Relaxed structures: amorphous Hf90La10 oxynitride with 33% N

A learned potential made each cell by melting and quenching, and DFT then relaxed it at 0 K.

A cell of the glass, with its volume free (Hf33La4N20O42), relaxed in r2SCAN+rVV10:
99
Lattice="10.8751 0 0 0 10.8751 0 0 0 10.8751" pbc="T T T"
N 9.457 2.792 0.065
O 5.388 6.599 0.083
N 2.28 9.63 0.176
O 6.854 2.914 0.43
O 4.519 4.012 0.447
Hf 7.239 7.238 0.731
O 2.347 5.628 0.822
Hf 3.415 7.645 0.863
O 7.564 0.137 1.076
Hf 9.273 4.784 1.068
N 8.99 8.592 1.149
Hf 2.632 3.639 1.247
N 1.281 1.914 1.291
Hf 0.088 8.036 1.296
Hf 2.127 0.047 1.804
Hf 8.426 1.903 1.816
Hf 5.809 3.735 1.973
N 7.297 5.409 2.023
O 10.539 6.125 1.993
O 0.541 9.789 2.269
O 1.901 7.587 2.401
O 6.818 8.18 2.443
O 4.021 2.63 2.609
O 4.399 7.406 2.612
N 9.436 3.515 2.705
N 3.858 10.375 2.674
Hf 8.1 9.834 2.796
O 6.696 2.203 2.941
N 9.537 0.644 3.065
Hf 0.313 2.367 3.228
N 1.758 3.979 3.209
Hf 6.146 6.547 3.433
O 4.945 4.884 3.477
Hf 5.101 0.904 3.609
Hf 1.107 5.997 3.612
O 1.426 0.817 3.912
O 6.645 10.557 3.914
Hf 3.808 8.867 3.984
Hf 0.056 10.031 4.258
O 0.184 7.863 4.372
Hf 3.581 3.759 4.461
Hf 8.812 4.385 4.492
O 8.966 9.139 4.469
N 7.632 6.042 4.877
O 2.069 9.39 4.916
O 5.426 7.767 5.005
N 10.481 5.488 5.1
O 2.619 5.772 5.098
N 4.604 2.104 5.199
O 10.459 2.847 5.202
O 4.466 10.336 5.255
Hf 9.294 7.355 5.425
O 7.903 3.215 5.783
O 10.64 0.107 6.053
La 2.617 0.566 6.189
O 5.14 4.572 6.154
Hf 9.371 1.608 6.413
Hf 6.191 6.428 6.443
La 6.474 9.859 6.367
O 7.428 1.008 6.585
La 1.621 7.787 6.6
Hf 6.058 2.62 6.671
N 2.395 3.255 6.718
Hf 0.265 4.241 6.774
O 7.704 7.863 6.768
Hf 3.328 5.204 7.123
O 10.299 7.993 7.055
O 4.185 7.052 7.183
O 9.382 5.061 7.584
N 1.411 5.648 7.821
N 10.256 2.548 8.033
O 2.283 9.526 7.957
N 4.765 1.538 8.158
O 5.042 9.524 8.237
N 6.338 6.244 8.444
Hf 3.047 2.612 8.635
N 6.898 3.304 8.627
La 9.033 7.022 8.745
O 4.101 4.41 8.795
Hf 8.913 3.722 9.075
Hf 4.978 7.701 9.09
O 7.471 0.26 9.186
N 1.986 0.918 9.186
Hf 1.019 9.655 9.499
Hf 3.852 10.53 9.605
O 3.099 7.088 9.698
Hf 6.225 1.631 9.77
Hf 5.902 4.796 9.782
Hf 1.379 5.844 9.87
O 7.38 8.407 9.887
O 1.77 3.572 10.106
O 10.34 5.135 10.133
N 0.332 7.763 10.124
O 10.307 10.826 10.073
Hf 0.387 1.909 10.231
O 7.925 5.47 10.418
Hf 8.461 10.035 10.489
O 4.674 8.975 10.73
O 4.622 0.987 10.824

A cell of the glass, with its volume free (Hf34La3N21O41), relaxed in r2SCAN+rVV10:
99
Lattice="10.8947 0 0 0 10.8947 0 0 0 10.8947" pbc="T T T"
O 6.389 10.581 0
Hf 4.958 9.11 0.2
O 8.875 0.911 0.405
O 0.677 1.097 0.352
Hf 4.713 3.118 0.36
Hf 3.509 5.952 0.37
N 0.365 3.669 0.618
N 8.487 3.656 0.573
O 2.93 4.013 0.627
O 10.46 6.109 0.765
O 6.394 2.223 1.082
La 9.092 7.945 1.145
O 4.494 7.458 1.262
Hf 10.025 2.222 1.455
Hf 6.996 4.686 1.62
O 7.223 6.606 1.563
Hf 1.202 10.515 1.702
Hf 6.667 0.431 2.064
Hf 0.581 4.967 2.177
O 2.317 6.062 2.151
O 5.071 9.991 2.171
N 4.999 4.213 2.44
O 2.376 1.155 2.633
O 10.71 9.138 2.556
O 7.854 9.688 2.568
O 2.576 9.361 2.693
N 10.799 0.788 2.815
O 8.249 1.321 3.104
O 10.307 3.367 3.233
La 5.634 7.961 3.322
Hf 3.461 4.939 3.515
O 1.831 3.838 3.553
N 7.639 4.221 3.583
O 10.582 6.231 3.58
N 5.443 1.194 3.747
Hf 9.427 10.433 3.703
Hf 3.62 10.882 3.778
Hf 1.091 2.012 4.063
Hf 5.882 3.163 4.116
O 7.796 7.232 4.074
La 1.259 8.167 4.243
O 3.925 6.7 4.372
Hf 8.936 5.615 4.487
Hf 8.833 2.534 4.642
O 1.672 10.301 4.962
O 4.462 4.11 5.224
O 9.831 9.1 5.218
N 4.661 9.865 5.23
O 2.803 1.568 5.254
O 7.659 10.376 5.444
N 10.141 1.089 5.477
O 9.458 4.105 5.742
Hf 5.935 0.563 5.85
N 7.068 2.429 5.76
Hf 7.847 8.275 5.814
O 5.895 7.645 6.088
O 2.477 5.169 6.322
O 8.933 6.577 6.32
O 0.967 2.737 6.354
Hf 4.449 6.095 6.356
Hf 1.459 0.523 6.688
Hf 2.935 3.163 6.883
Hf 9.262 10.687 6.906
O 4.771 2.04 7.075
Hf 4.561 9.021 7.075
O 2.797 10.011 7.526
Hf 6.468 3.342 7.576
Hf 10.174 3.423 7.582
N 5.832 5.242 7.627
N 3.401 7.336 7.558
N 8.475 8.801 7.676
N 5.743 10.518 7.818
O 0.617 7.761 8.029
O 0.13 10.454 7.963
Hf 1.88 5.879 8.145
Hf 9.648 7.087 8.114
N 2.418 1.567 8.228
N 10.719 5.222 8.361
N 8.427 0.619 8.589
N 8.194 3.633 8.617
Hf 4.215 0.843 8.827
N 2.662 4.154 8.812
Hf 1.956 8.863 9.075
N 10.632 2.335 9.229
Hf 7.321 9.727 9.161
O 5.775 2.351 9.398
Hf 6.507 6.122 9.378
N 5.992 8.081 9.619
O 8.545 6.388 9.689
Hf 10.273 0.204 9.855
O 3.602 9.88 9.929
O 2.391 7.013 9.997
Hf 7.754 2.168 10.083
Hf 1.748 2.703 10.068
Hf 9.864 4.654 10.31
O 9.073 9.375 10.259
O 3.527 1.617 10.619
O 0.874 9.608 10.598
N 5.433 5.018 10.72

A cell of the glass, with its volume free (Hf33La4N20O42), relaxed in r2SCAN+rVV10:
99
Lattice="10.8269 0 0 0 10.8269 0 0 0 10.8269" pbc="T T T"
O 5.341 3.677 0.246
N 0.659 7.179 0.152
O 8.851 9.686 0.497
N 6.227 6.817 0.55
Hf 4.769 8.459 0.578
O 0.746 9.913 0.887
Hf 9.143 2.752 1.029
O 3.658 10.212 0.958
Hf 4.187 1.325 1.346
N 0.184 1.624 1.342
N 6.413 9.583 1.419
N 10.34 4.691 1.475
Hf 6.388 4.889 1.46
Hf 7.79 8.021 1.511
O 2.622 5.656 1.668
O 2.965 2.991 1.954
Hf 0.776 6.463 2.019
Hf 10.11 10.682 2.193
O 8.538 1.15 2.313
O 4.002 8.038 2.387
N 7.809 3.781 2.451
O 5.782 1.593 2.627
O 9.609 6.841 2.749
Hf 2.582 9.465 2.693
N 3.004 0.664 3.121
Hf 1.328 2.007 3.06
N 5.219 4.622 3.091
O 8.639 9.414 3.127
Hf 6.935 0.012 3.16
O 1.156 8.119 3.162
Hf 3.278 4.706 3.275
O 7.238 7.115 3.278
Hf 9.271 4.763 3.409
N 0.126 0.477 3.94
N 10.606 3.255 3.859
O 1.108 5.702 3.985
Hf 6.336 3.231 4.142
Hf 8.935 7.847 4.424
O 5.532 10.093 4.372
La 5.3 7.683 4.529
O 2.483 3.297 4.58
N 2.937 9.182 4.808
O 3.483 6.114 4.913
Hf 3.847 0.349 4.966
O 7.665 0.877 4.988
Hf 9.591 1.699 5.043
O 8.249 3.4 5.012
Hf 1.893 7.4 5.173
Hf 0.912 4.212 5.308
N 5.173 2.07 5.425
O 9.039 5.904 5.407
O 6.281 4.854 5.584
O 10.66 8.076 5.595
O 7.571 8.599 5.648
O 2.51 0.889 6.418
O 10.511 3.048 6.475
O 9.877 0.563 6.69
Hf 6.419 1.175 6.755
Hf 7.882 4.477 6.77
N 1.066 5.687 6.833
La 0.871 10.03 6.896
La 4.377 4.686 7.022
O 5.249 7.91 7.022
Hf 10.129 6.72 7.153
O 2.502 8.016 7.218
O 4.856 10.672 7.241
Hf 6.985 8.807 7.531
O 7.845 2.525 7.584
O 2.512 3.164 7.944
O 8.075 7.249 8.027
Hf 3.448 1.374 8.167
O 5.247 2.332 8.193
Hf 0.572 3.745 8.211
O 9.458 5.014 8.199
Hf 3.969 8.98 8.232
N 6.468 4.768 8.31
N 7.573 10.656 8.281
Hf 9.254 1.179 8.548
N 0.091 7.991 8.451
O 2.543 10.477 8.767
O 3.563 5.684 8.877
Hf 1.842 6.84 9.007
O 10.595 10.552 9.245
N 10.788 2.314 9.471
O 5.8 9.007 9.461
Hf 6.644 3.008 9.626
N 1.019 5.051 9.648
Hf 7.201 6.157 9.592
O 3.327 8.076 9.929
N 8.139 1.664 10.339
O 2.903 1.75 10.33
Hf 10.379 8.72 10.29
Hf 1.057 0.842 10.448
Hf 7.052 10.658 10.393
Hf 10.039 5.485 10.478
O 5.536 1.079 10.551
La 2.981 4.183 10.617
N 7.994 4.51 10.605
O 8.825 7.232 10.604

A cell of the glass, with its volume free (Hf35La4N22O43), relaxed in r2SCAN+rVV10:
104
Lattice="11.05 0 0 0 11.05 0 0 0 11.05" pbc="T T T"
N 4.199 2.521 0.114
N 1.168 2.713 0.063
O 2.847 5.285 0.159
N 3.141 8.119 0.356
Hf 7.443 9.767 0.465
O 9.59 9.78 0.499
La 8.998 1.906 0.75
La 9.414 7.118 0.687
La 0.767 9.897 0.68
N 2.832 0.059 0.847
Hf 4.304 6.452 1.045
Hf 5.857 3.646 1.086
N 0.729 6.513 1.177
O 5.628 7.978 1.228
Hf 1.203 4.328 1.266
Hf 4.244 9.553 1.936
N 7.719 0.255 1.998
O 10.659 0.657 2.048
Hf 3.364 1.699 2.151
O 10.514 3.627 2.235
N 8.11 8.57 2.195
N 7.444 3.026 2.311
O 5.457 5.376 2.415
O 8.26 5.818 2.419
O 4.835 0.306 2.669
N 2.377 3.544 2.73
O 10.929 8.797 2.839
Hf 9.338 10.204 2.823
O 4.92 2.845 2.94
O 3.177 6.286 2.864
Hf 6.797 7.26 2.873
Hf 1.366 7.381 2.878
O 2.553 9.174 3.091
Hf 6.546 1.365 3.225
Hf 8.875 4.098 3.266
O 5.279 8.636 3.569
O 2.237 0.998 3.71
Hf 0.279 1.856 3.654
Hf 3.848 4.549 3.787
O 9.402 2.276 4.315
O 0.489 6.408 4.335
O 8.529 10.263 4.649
O 0.03 11.046 4.562
Hf 1.883 10.324 4.769
O 6.951 7.047 4.892
O 6.942 1.785 5.124
O 9.165 4.766 5.17
N 0.566 3.094 5.327
O 5.567 10.633 5.403
O 5.648 4.528 5.517
Hf 5.504 8.567 5.573
N 2.827 4.575 5.712
Hf 0.822 5.115 5.782
La 9.723 8.533 5.836
O 3.534 9.368 5.918
O 4.206 7.014 6.024
O 4.14 2.011 6.175
Hf 7.621 5.578 6.223
O 1.077 8.986 6.203
Hf 7.419 11.007 6.187
Hf 9.674 2.835 6.333
N 2.198 0.363 6.578
Hf 2.131 2.41 6.587
Hf 6.054 2.722 6.713
N 7.307 9.088 6.74
Hf 4.276 0.088 6.946
Hf 4.362 5.275 6.983
O 8.784 1.149 7.094
O 0.904 6.625 7.218
Hf 2.633 7.856 7.158
N 7.824 3.769 7.347
N 8.797 6.892 7.273
O 10.682 4.388 7.478
O 0.113 1.815 7.571
N 6.1 0.924 7.754
O 6.289 6.113 7.822
O 10.128 9.954 7.782
Hf 1.016 10.367 7.898
N 4.977 8.677 8.191
N 5.15 3.813 8.317
Hf 6.995 7.948 8.36
Hf 10.206 6.155 8.54
N 2.416 2.871 8.61
O 3.19 6.041 8.589
Hf 9.487 0.554 8.857
N 2.13 8.88 8.866
O 3.813 0.237 9.044
Hf 0.405 3.215 9.207
Hf 7.084 4.423 9.2
O 9.662 2.408 9.621
O 0.666 0.281 9.696
Hf 3.704 4.091 9.712
Hf 6.009 1.107 9.8
O 0.617 5.125 9.812
O 8.736 5.504 9.83
O 10.9 7.598 9.804
Hf 3.995 9.346 9.774
N 7.846 0.214 10.012
O 7.663 8.201 10.21
Hf 2.535 1.337 10.332
Hf 1.71 6.887 10.254
N 6.931 2.867 10.536
O 5.47 5.225 10.787
O 5.436 10.348 11.046

A cell of the glass, with its volume free (Hf33La4N20O42), relaxed in r2SCAN+rVV10:
99
Lattice="10.9657 0 0 0 10.9657 0 0 0 10.9657" pbc="T T T"
N 3.808 2.876 -0.001
La 8.054 6.678 0.103
O 5.943 5.543 0.264
O 6.33 8.109 0.337
O 7.646 10.801 0.301
Hf 10.583 3.746 0.631
O 2.219 0.253 0.65
N 3.281 6.117 0.738
O 6.347 2.429 0.795
Hf 5.845 9.963 0.866
O 10.231 10.113 1.187
N 9.157 1.905 1.332
O 0.932 2.431 1.342
N 0.421 5.655 1.362
O 1.48 8.498 1.416
O 8.843 4.763 1.547
Hf 5.098 6.865 1.59
O 4.276 8.745 1.724
Hf 4.481 2.474 1.957
Hf 8.469 0.127 2.24
Hf 7.683 3.12 2.171
N 4.676 0.484 2.281
Hf 2.044 6.606 2.33
Hf 3.026 10.236 2.29
O 6.855 9.751 2.686
O 9.918 7.422 2.916
Hf 0.054 9.233 2.877
O 2.847 3.055 2.962
N 6.611 6.614 2.962
O 5.735 3.583 3.093
Hf 10.189 5.405 3.078
O 10.559 3.442 3.435
N 7.3 1.364 3.484
O 3.895 5.978 3.456
N 1.402 10.782 3.524
Hf 1.055 1.918 3.613
N 9.392 10.055 3.746
O 1.26 5.493 3.892
O 8.013 4.004 4.133
O 1.37 8.065 4.095
Hf 5.683 10.754 4.149
La 8.084 8.083 4.168
O 3.848 9.824 4.313
Hf 5.703 5.844 4.545
Hf 2.913 4.276 4.669
Hf 6.518 2.75 4.916
N 10.536 1.551 5.096
O 10.029 5.379 5.274
Hf 9.243 0.118 5.444
N 2.211 2.428 5.37
Hf 9.577 3.334 5.434
O 4.889 4.099 5.449
Hf 2.106 9.694 5.456
N 5.386 1.207 5.653
Hf 0.735 6.741 5.655
N 6.901 9.787 5.715
O 4.887 7.224 5.826
O 7.249 6.611 5.926
O 8.029 1.809 6.095
N 9.906 7.774 6.133
N 2.23 5.273 6.326
O 0.101 10.143 6.276
Hf 3.625 1.705 6.698
N 1.998 8.04 6.717
O 8.104 4.207 6.807
N 2.859 10.832 7.043
Hf 8.955 6.153 7.102
Hf 6.367 8.259 7.083
Hf 6.744 0.441 7.242
O 10.709 3.344 7.171
Hf 3.428 6.782 7.152
La 0.566 1.156 7.408
O 8.891 10.73 7.533
Hf 9.937 8.984 7.737
O 0.025 5.999 7.906
Hf 1.27 4.331 7.987
O 8.16 7.939 8.076
O 4.92 1.071 8.201
O 2.402 2.496 8.338
O 4.611 8.032 8.288
O 6.152 9.861 8.32
Hf 7.702 3.727 8.694
Hf 3.975 9.961 8.703
O 3.001 5.635 8.867
O 7.415 1.589 9.006
N 5.703 3.8 9.068
O 8.311 5.591 9.082
O 10.678 8.586 9.607
O 2.387 9.242 9.677
N 0.092 0.787 9.808
Hf 5.466 1.957 9.956
O 9.171 3.179 10.031
N 0.941 3.985 10.052
La 1.305 6.768 10.185
Hf 4.273 4.821 10.281
Hf 9.038 1.18 10.374
O 4.747 10.873 10.409
Hf 1.867 2.147 10.531
Hf 0.781 10.041 10.725

A cell of the glass, with its volume free (Hf34La3N21O41), relaxed in r2SCAN+rVV10:
99
Lattice="10.7814 0 0 0 10.7814 0 0 0 10.7814" pbc="T T T"
La 8.724 5.926 0.141
Hf 5.036 0.509 0.197
O 6.382 6.072 0.444
Hf 2.198 6.113 0.533
N 2.942 10.439 0.509
N 4.368 2.468 0.593
O 9.884 3.746 0.737
Hf 1.006 0.186 0.878
O 9.521 0.588 0.923
Hf 8.301 2.237 1.017
Hf 2.536 3.084 1.13
O 9.009 8.276 1.125
O 4.003 5.162 1.334
O 5.251 8.24 1.359
O 6.564 1.223 1.509
O 6.573 3.843 1.75
Hf 7.167 8.885 1.816
O 1.454 4.633 2.078
Hf 0.01 7.907 2.194
N 1.937 7.144 2.327
O 1.279 1.838 2.384
Hf 5.772 5.662 2.497
O 9.751 6.007 2.513
La 3.44 9.082 2.584
N 0.498 9.93 2.628
O 4.171 0.769 2.917
N 9.098 2.442 2.919
Hf 10.361 4.107 2.907
Hf 5.503 2.392 2.969
O 8.048 10.216 3.075
Hf 9.733 0.52 3.208
N 7.121 7.071 3.182
O 3.429 3.289 3.308
Hf 2.513 5.567 3.653
O 4.382 6.528 3.759
Hf 2.589 1.502 3.953
O 5.975 4.273 4.015
O 10.175 8.029 4.097
O 5.559 9.467 4.152
Hf 8.767 6.721 4.545
N 6.648 1.73 4.58
O 0.912 4.409 4.588
O 9.121 4.674 4.601
O 2.6 10.089 4.57
Hf 5.915 7.581 4.898
O 1.855 6.986 4.994
Hf 7.213 10.454 5.026
Hf 7.416 3.475 5.235
O 9.294 0.191 5.295
O 1.053 1.341 5.28
N 7.716 8.442 5.605
La 0.562 9.376 5.578
O 3.681 1.499 5.766
O 6.947 6.029 5.889
Hf 4.101 10.129 5.959
O 4.281 8.127 6.11
Hf 10.574 4.521 6.329
N 9.101 3.016 6.619
N 3.839 5.261 6.641
N 9.769 6.47 6.625
Hf 2.749 6.939 6.671
N 5.933 10.744 6.67
Hf 1.983 1.401 7.1
N 6.419 3.513 7.149
Hf 9.407 0.964 7.331
Hf 5.237 1.847 7.335
O 1.373 5.54 7.511
Hf 5.686 5.52 7.512
Hf 8.051 7.47 7.487
O 0.374 0.214 7.57
N 2.996 10.421 7.63
O 0.967 3.094 7.773
O 1.484 8.129 7.902
O 3.474 2.496 8.129
N 8.42 10.156 8.181
N 6.068 7.687 8.279
Hf 8.133 3.676 8.367
Hf 2.9 4.36 8.353
O 7.594 5.584 8.495
Hf 0.077 6.792 8.613
Hf 6.368 9.963 8.594
O 9.955 4.829 8.911
N 5.739 1.136 9.17
O 9.356 2.048 9.165
N 9.179 7.721 9.202
N 4.624 5.259 9.298
Hf 2.559 9.414 9.423
O 4.637 9.442 9.695
Hf 0.187 3.247 9.766
Hf 5.173 7.402 10.118
O 3.071 7.472 10.063
Hf 9.102 9.575 10.079
N 1.935 4.36 10.23
O 0.508 9.678 10.183
O 7.408 3.455 10.253
O 1.362 1.885 10.611
Hf 5.495 4.03 10.728
N 7.078 9.697 10.689
O 0.37 6.752 10.751
